Relaxed surfaces of Ba2CrS4 (Pnma)

Miller indices refer to the conventional cell with roughly a = 9.0 Å, b = 6.8 Å, c = 12.3 Å. A slab's termination, or an adsorbate's site, needn't be the most stable one. Unless it was free, the lattice is the bulk crystal's, which may come from another functional.

A (001) slab with H added as an adsorbate (8 Ba, 4 Cr, 1 H and 16 S atoms, net moment 9 μB), relaxed in r2SCAN with the first 14 atoms held:
29
Lattice="6.7539 0 0 0 9.0748 0 0 0 26.0755" pbc="T T F"
Ba 5.065 0.378 6.848
S 3.425 3.012 7.019
S 6.705 3.012 7.019
S 5.065 6.41 7.498
S 1.688 8.929 7.541
Cr 1.688 2.043 7.829
Ba 1.688 5.646 7.86
Cr 5.065 6.992 9.584
S 1.688 2.752 9.912
Ba 5.065 3.295 9.911
S 5.065 0.071 9.965
S 0.015 6.074 10.535
S 3.362 6.074 10.535
Ba 1.688 8.847 10.83
Ba 1.69 4.267 12.816
S 3.298 1.474 12.973
S 6.713 1.495 12.968
Ba 5.128 7.719 13.253
S 4.987 4.526 13.574
S 1.917 7.288 13.836
Cr 4.989 2.362 13.954
Ba 1.499 0.914 15.674
Cr 1.397 6.379 15.844
S 4.927 1.766 16.028
S 1.551 4.141 16.081
S 6.223 7.445 16.209
Ba 4.742 4.794 16.696
H 3.876 7.802 16.72
S 2.759 7.443 17.406

A (001) slab with H added as an adsorbate (8 Ba, 4 Cr, 1 H and 16 S atoms, net moment 9 μB), relaxed in r2SCAN with the first 14 atoms held:
29
Lattice="6.7539 0 0 0 9.0748 0 0 0 26.0755" pbc="T T F"
Ba 5.065 0.378 6.848
S 3.425 3.012 7.019
S 6.705 3.012 7.019
S 5.065 6.41 7.498
S 1.688 8.929 7.541
Cr 1.688 2.043 7.829
Ba 1.688 5.646 7.86
Cr 5.065 6.992 9.584
S 1.688 2.752 9.912
Ba 5.065 3.295 9.911
S 5.065 0.071 9.965
S 0.015 6.074 10.535
S 3.362 6.074 10.535
Ba 1.688 8.847 10.83
Ba 1.692 4.273 12.809
S 3.303 1.486 12.959
S 6.722 1.497 12.968
Ba 5.122 7.733 13.261
S 4.994 4.531 13.562
S 1.918 7.298 13.846
Cr 4.995 2.368 13.946
Ba 1.516 0.913 15.654
Cr 1.353 6.371 15.837
S 4.92 1.762 16.013
S 1.536 4.137 16.113
S 6.198 7.453 16.209
Ba 4.741 4.792 16.669
S 2.789 7.394 17.365
H 1.958 7.141 18.393

A (001) slab (8 Ba, 4 Cr and 16 S atoms, net moment 8 μB), relaxed in r2SCAN with the first 14 atoms held:
28
Lattice="6.7539 0 0 0 9.0748 0 0 0 26.0755" pbc="T T F"
Ba 5.065 0.378 6.848
S 3.425 3.012 7.019
S 6.705 3.012 7.019
S 5.065 6.41 7.498
S 1.688 8.929 7.541
Cr 1.688 2.043 7.829
Ba 1.688 5.646 7.86
Cr 5.065 6.992 9.584
S 1.688 2.752 9.912
Ba 5.065 3.295 9.911
S 5.065 0.071 9.965
S 0.015 6.074 10.535
S 3.362 6.074 10.535
Ba 1.688 8.847 10.83
Ba 1.685 4.31 12.749
S 0.011 1.535 13.038
S 3.356 1.534 13.04
S 5.06 4.605 13.611
S 1.683 7.289 13.665
Ba 5.06 7.828 13.663
Cr 5.061 2.45 13.99
Ba 1.682 1.105 15.717
Cr 1.685 6.578 15.75
S 1.684 4.387 16.033
S 5.062 1.867 16.076
S 3.424 7.544 16.559
S 6.701 7.544 16.561
Ba 5.064 4.908 16.729
